Relaxed crystal structures

LaIn3S6 (P21/m), relaxed in HSE06:
{"group": "P2_1/m", "cell": {"a": 10.995, "b": 3.916, "c": 11.329, "beta": 112.89}, "sites": [["La", "2e", 0.2091, 0.25, 0.0587], ["In", "2e", 0.3331, 0.25, 0.4485], ["In", "2e", 0.6018, 0.25, 0.17], ["In", "2e", 0.981, 0.25, 0.7035], ["S", "2e", 0.1023, 0.25, 0.4496], ["S", "2e", 0.2391, 0.25, 0.7932], ["S", "2e", 0.5593, 0.25, 0.3939], ["S", "2e", 0.5799, 0.25, 0.9246], ["S", "2e", 0.7557, 0.25, 0.7316], ["S", "2e", 0.9634, 0.25, 0.1069]]}

In4AlAs5 (I-4), relaxed in HSE06:
{"group": "I-4", "cell": {"a": 9.509, "c": 6.019}, "sites": [["Al", "2a", 0, 0, 0], ["In", "8g", 0.2037, 0.3992, -0.0003], ["As", "8g", 0.0942, 0.1913, 0.2348], ["As", "2d", 0, 0.5, 0.75]]}

In2TeSe (R3m), relaxed in HSE06:
{"group": "R3m", "cell": {"a": 4.193, "c": 27.851}, "sites": [["In", "3a", 0, 0, 0], ["In", "3a", 0, 0, 0.1004], ["Te", "3a", 0, 0, 0.8185], ["Se", "3a", 0, 0, 0.6246]]}

In4AlAs5 (I-4m2), relaxed in HSE06:
{"group": "I-4m2", "cell": {"a": 4.255, "c": 30.127}, "sites": [["Al", "2a", 0, 0, 0], ["In", "4e", 0, 0, 0.1985], ["In", "4e", 0, 0, 0.4044], ["As", "4f", 0, 0.5, 0.0437], ["As", "4f", 0, 0.5, 0.8529], ["As", "2c", 0, 0.5, 0.25]]}

In3AlAs4 (Amm2), relaxed in HSE06:
{"group": "Amm2", "cell": {"a": 4.246, "b": 8.487, "c": 11.976}, "sites": [["Al", "2a", 0, 0, 0.004], ["In", "2a", 0, 0, 0.5032], ["In", "4e", 0.5, 0.2489, 0.2541], ["As", "2b", 0.5, 0, 0.1188], ["As", "2b", 0.5, 0, 0.6289], ["As", "4d", 0, 0.2395, 0.8842]]}

BiInSe3 (R3m), relaxed in HSE06:
{"group": "R3m", "cell": {"a": 4.057, "c": 30.878}, "sites": [["Bi", "3a", 0, 0, 0.3993], ["In", "3a", 0, 0, 0.6103], ["Se", "3a", 0, 0, 0.0014], ["Se", "3a", 0, 0, 0.7836], ["Se", "3a", 0, 0, 0.2354]]}

In4AlAs5 (C2), relaxed in HSE06:
{"group": "C2", "cell": {"a": 13.437, "b": 6.019, "c": 13.471, "beta": 90.06}, "sites": [["Al", "4c", 0.8497, 0, 0.0472], ["In", "4c", 0.5512, 0.0022, 0.1422], ["In", "4c", 0.2514, 0.0039, 0.2412], ["In", "4c", 0.9506, 0.0051, 0.3457], ["In", "4c", 0.6509, 0.0059, 0.4495], ["As", "2a", 0, 0.2193, 0], ["As", "4c", 0.7064, 0.2476, 0.0875], ["As", "4c", 0.4001, 0.2652, 0.1891], ["As", "4c", 0.1018, 0.2579, 0.2962], ["As", "4c", 0.8005, 0.26, 0.3963], ["As", "2b", 0, 0.7584, 0.5]]}
